Relaxed surfaces of MgLi5Hf18N24 (Cm)

Miller indices refer to the conventional cell with roughly a = 10.0 Å, b = 13.4 Å, c = 8.9 Å, beta = 116.6°. A slab's termination, or an adsorbate's site, needn't be the most stable one. Unless it was free, the lattice is the bulk crystal's, which may come from another functional.

A (010) slab (36 Hf, 10 Li, 2 Mg and 48 N atoms), relaxed in r2SCAN with the first 32 atoms held:
96
Lattice="9.0056 0 0 -4.4774 9.0092 0 0 0 26.1231" pbc="T T F"
N 0.011 0.008 11.973
Hf 6.788 0.022 11.973
Hf 0.029 2.208 11.973
N 2.196 2.213 11.973
Li 4.45 2.257 11.973
N 6.803 2.264 11.973
N 0.005 4.489 11.973
Mg 2.326 4.475 11.973
Hf 6.733 4.513 11.973
N 4.549 4.597 11.973
Hf -0.049 6.731 11.973
N -2.243 6.757 11.973
N 2.277 6.761 11.973
Hf 4.584 6.822 11.973
Hf -2.257 8.976 11.973
N 0.017 8.962 11.973
Hf 4.468 0.006 14.185
N 2.314 0.108 14.188
Hf 6.719 2.203 14.184
N 0.013 2.303 14.191
Hf 2.304 2.284 14.21
N 4.501 2.252 14.196
N 6.754 4.446 14.19
Hf 0.017 4.541 14.196
N 2.274 4.504 14.15
Hf 4.509 4.46 14.2
N 4.454 6.667 14.192
Li -2.318 6.797 14.192
N 0.069 6.765 14.187
Hf 2.306 6.764 14.196
Li -4.388 8.987 14.195
N 2.234 8.995 14.192
N 8.998 0.005 7.436
N -2.22 6.752 7.443
Li 4.41 2.269 7.548
Hf 6.755 0.04 7.626
N 2.147 2.094 7.622
Hf 0.049 2.256 7.636
N 6.863 2.255 7.56
N -0.084 4.5 7.567
Li 2.372 4.492 7.555
Hf 6.726 4.487 7.632
N 4.63 4.665 7.621
Hf 0.018 6.717 7.627
N 2.286 6.874 7.569
N 0.013 8.884 7.561
Hf 4.526 6.774 7.671
Hf -2.217 8.989 7.67
N 2.295 0.055 9.723
N 0.01 2.289 9.716
Hf 2.337 2.3 9.744
N 6.766 4.465 9.715
N 4.477 6.712 9.722
N 0.044 6.752 9.698
N 2.26 9.004 9.696
Hf 4.489 0.047 9.803
N 4.505 2.239 9.769
Hf 6.674 2.22 9.792
Hf 4.474 4.439 9.753
Hf 0.067 4.523 9.785
N 2.268 4.517 9.807
Hf 2.291 6.737 9.787
Li -2.299 6.794 9.772
Li -4.408 8.983 9.775
N 0.003 0.013 16.434
Hf 6.809 0.021 16.357
Hf 0.016 2.225 16.355
N 2.218 2.211 16.432
Li 4.452 2.29 16.382
Li 2.331 4.487 16.367
Hf -2.248 4.554 16.36
N 4.548 4.573 16.45
N -2.24 6.749 16.38
Hf -0.074 6.725 16.366
N 2.272 6.787 16.439
Hf 4.599 6.815 16.365
Hf -2.266 8.941 16.367
N 6.776 2.253 16.46
N 0.005 4.491 16.466
N 0.023 8.977 16.459
Hf 6.735 2.226 18.527
Hf 2.281 2.29 18.477
Hf 0.004 4.531 18.529
Hf 4.531 4.522 18.491
Hf 2.29 6.747 18.51
Hf -0.024 8.989 18.523
N 2.32 0.149 18.573
N 0.023 2.309 18.62
N 6.751 4.39 18.613
Li -2.279 6.74 18.602
N 4.422 6.677 18.567
N 0.107 6.755 18.606
Mg -4.396 8.971 18.634
N 2.229 9.001 18.633
N 4.513 2.253 18.707
N 2.262 4.517 18.721

A (010) slab (36 Hf, 10 Li, 2 Mg and 48 N atoms), relaxed in r2SCAN:
96
Lattice="9.0056 0 0 -4.4774 9.0092 0 0 0 26.1234" pbc="T T F"
N 4.521 2.245 7.414
N 0.021 2.379 7.547
N 6.752 4.378 7.542
N 2.257 4.51 7.489
Li -2.347 6.817 7.531
N 0.118 6.762 7.549
Li -4.366 8.968 7.534
N 2.177 9 7.541
N 2.361 0.159 7.606
Hf 6.763 2.196 7.617
Hf 2.252 2.254 7.638
Hf -0.021 4.547 7.606
Hf 4.553 4.493 7.646
N 4.414 6.602 7.597
Hf 2.319 6.787 7.618
Hf -0.019 9 7.626
N 6.778 2.247 9.684
N 2.215 2.252 9.698
N 0.024 4.509 9.676
Mg 2.31 4.487 9.748
N 4.527 4.545 9.704
N 2.271 6.752 9.699
N 0.027 8.972 9.698
N 0.004 0.013 9.76
Hf 6.84 0.009 9.786
Hf 0.013 2.181 9.785
Li 4.47 2.25 9.769
Hf -2.253 4.546 9.789
N -2.239 6.75 9.762
Hf -0.094 6.747 9.783
Hf 4.609 6.831 9.756
Hf -2.29 8.952 9.763
N 2.307 0.112 11.945
N 2.27 4.506 11.914
N 0.065 6.773 11.945
Hf 4.47 0.02 11.982
Hf 6.733 2.201 11.958
N 0.032 2.302 11.962
Hf 2.296 2.292 11.985
N 4.501 2.25 11.963
Hf -0.003 4.543 11.973
Hf 4.521 4.453 11.967
N 6.738 4.451 11.97
N 4.459 6.658 11.953
Li -2.319 6.804 11.981
Hf 2.304 6.755 11.982
Li -4.386 8.98 11.987
N 2.237 8.99 11.953
Hf 6.739 0.038 14.15
Hf 0.04 2.25 14.141
Li 4.422 2.299 14.143
Li 2.355 4.476 14.136
Hf 6.734 4.524 14.142
Hf 4.56 6.797 14.138
N 0.006 0.001 14.209
N 2.195 2.154 14.17
N 6.806 2.268 14.178
N -0.027 4.486 14.17
N 4.571 4.617 14.178
Hf -0.008 6.706 14.166
N -2.241 6.755 14.16
N 2.297 6.807 14.161
Hf -2.22 8.958 14.156
N -0.003 8.956 14.153
Hf 4.489 0.042 16.335
Hf 6.648 2.242 16.34
Hf 0.098 4.513 16.338
Hf 2.277 6.685 16.338
N 2.263 0.04 16.419
N 6.766 0.004 16.447
N 0.007 2.247 16.424
N 4.502 2.245 16.361
Hf 2.345 2.327 16.367
Hf 4.451 4.447 16.361
N 2.268 4.518 16.363
N 6.769 4.468 16.425
Li -2.271 6.755 16.354
N 0.037 6.751 16.44
N 4.48 6.756 16.426
Mg -4.431 8.992 16.376
Hf 6.721 0.043 18.517
N 2.15 2.098 18.526
Hf 0.055 2.282 18.506
Hf 6.722 4.495 18.498
N 4.625 4.663 18.517
Hf 0.022 6.701 18.506
Hf 4.516 6.758 18.486
Hf -2.189 8.997 18.478
N 8.998 0.006 18.634
Li 4.395 2.313 18.592
N 6.859 2.257 18.574
N -0.087 4.496 18.582
Li 2.375 4.463 18.59
N 2.285 6.884 18.576
N 0.011 8.882 18.582
N -2.221 6.75 18.709

A (100) slab (54 Hf, 15 Li, 3 Mg and 72 N atoms), relaxed in r2SCAN with the first 48 atoms held:
144
Lattice="9.0056 0 0 0 13.3002 0 0 0 26.3854" pbc="T T F"
Hf 0.04 2.237 12.038
N 6.754 2.218 12.019
Li 2.159 4.431 12.029
Hf 0.056 6.65 12.005
Li 2.159 8.869 12.029
Hf 0.04 11.064 12.038
N 6.754 11.083 12.019
Li 2.186 0 12.066
N 4.539 0 12.058
Hf 6.77 0 12.115
N 8.937 0 12.11
N 2.236 2.223 12.07
Hf 4.455 2.211 12.119
N 4.547 4.436 12.061
Hf 6.784 4.427 12.063
N 2.234 6.65 12.07
Hf 4.429 6.65 12.096
N 6.754 6.65 12.066
N 4.547 8.864 12.061
Hf 6.784 8.873 12.063
N 2.236 11.077 12.07
Hf 4.455 11.089 12.119
N 8.931 4.431 12.159
N 8.931 8.869 12.159
N 0.05 2.215 14.214
N 0.02 6.65 14.23
N 0.05 11.086 14.214
Hf 4.524 0 14.3
N 6.753 0 14.314
Hf 2.204 2.212 14.316
N 4.447 2.219 14.337
Li 6.831 2.222 14.345
Hf 4.495 4.427 14.286
N 6.751 4.473 14.323
Hf 2.205 6.65 14.314
N 4.482 6.65 14.338
N 6.751 8.827 14.323
Hf 4.495 8.873 14.286
Hf 2.204 11.088 14.316
N 4.447 11.081 14.337
Li 6.831 11.078 14.345
N 2.23 0 14.37
Hf 8.962 0 14.356
N 2.226 4.433 14.381
Hf 8.986 4.423 14.367
Mg 6.803 6.65 14.352
N 2.226 8.867 14.381
Hf 8.986 8.877 14.367
N 0.011 4.433 7.427
N 0.011 8.867 7.427
N 0.012 0 7.5
Hf 2.358 0 7.599
N 4.512 0 7.645
Hf 6.666 0 7.643
N 2.172 2.216 7.608
Li 4.49 2.224 7.611
N 6.86 2.214 7.584
Hf 2.355 4.442 7.595
N 4.517 4.437 7.637
N 2.172 6.65 7.607
Li 4.496 6.65 7.625
N 6.86 6.65 7.592
Hf 2.355 8.858 7.595
N 4.517 8.863 7.637
N 2.172 11.084 7.608
Li 4.49 11.077 7.611
N 6.86 11.086 7.584
Hf 0.009 2.247 7.697
Hf 6.673 4.446 7.656
Hf 0.009 6.65 7.712
Hf 6.673 8.854 7.656
Hf 0.009 11.053 7.697
N 2.276 0 9.643
N 2.3 4.435 9.631
N 2.3 8.865 9.631
Mg 0.042 0 9.838
Hf 4.49 0 9.846
N 6.755 0 9.754
N 0.011 2.184 9.781
Hf 6.693 2.229 9.803
Li 0.061 4.439 9.83
Hf 4.484 4.437 9.835
N 6.726 4.432 9.764
N 0.007 6.65 9.785
Hf 6.724 6.65 9.819
Li 0.061 8.861 9.83
Hf 4.484 8.864 9.835
N 6.726 8.868 9.764
N 0.011 11.116 9.781
Hf 6.693 11.071 9.803
Hf 2.295 2.237 9.889
N 4.491 2.221 9.881
Hf 2.27 6.65 9.884
N 4.498 6.65 9.878
Hf 2.295 11.064 9.889
N 4.491 11.079 9.881
Hf 6.732 0 16.479
Hf 4.49 2.221 16.541
Li 8.933 2.219 16.544
N 4.493 4.428 16.528
Hf 6.713 4.412 16.512
N 4.493 8.873 16.528
Hf 6.713 8.889 16.512
Hf 4.49 11.079 16.541
Li 8.933 11.081 16.544
Hf 2.233 0 16.576
N 4.483 0 16.56
N 8.974 0 16.601
N 2.251 2.217 16.635
Hf 2.264 4.434 16.593
N 8.971 4.433 16.604
N 2.25 6.65 16.641
Hf 4.476 6.65 16.565
Li 8.96 6.65 16.565
Hf 2.264 8.866 16.593
N 8.971 8.867 16.604
N 2.251 11.083 16.635
N 6.682 2.215 16.749
N 6.683 6.65 16.7
N 6.682 11.085 16.749
Hf 8.969 0 18.677
Hf 2.26 2.235 18.736
Hf 8.973 4.456 18.676
Hf 2.308 6.65 18.746
Hf 8.973 8.844 18.676
Hf 2.26 11.066 18.736
N 2.156 0 18.835
Mg 4.478 0 18.804
N 6.776 0 18.805
N 4.468 2.152 18.79
Hf 6.671 2.231 18.784
N 2.124 4.432 18.814
Li 4.488 4.43 18.784
N 6.805 4.433 18.762
N 4.476 6.65 18.758
Hf 6.632 6.65 18.758
N 2.124 8.868 18.814
Li 4.488 8.87 18.784
N 6.805 8.868 18.762
N 4.468 11.148 18.79
Hf 6.671 11.07 18.784
N 8.967 2.214 18.965
N 8.962 6.65 18.957
N 8.967 11.087 18.965
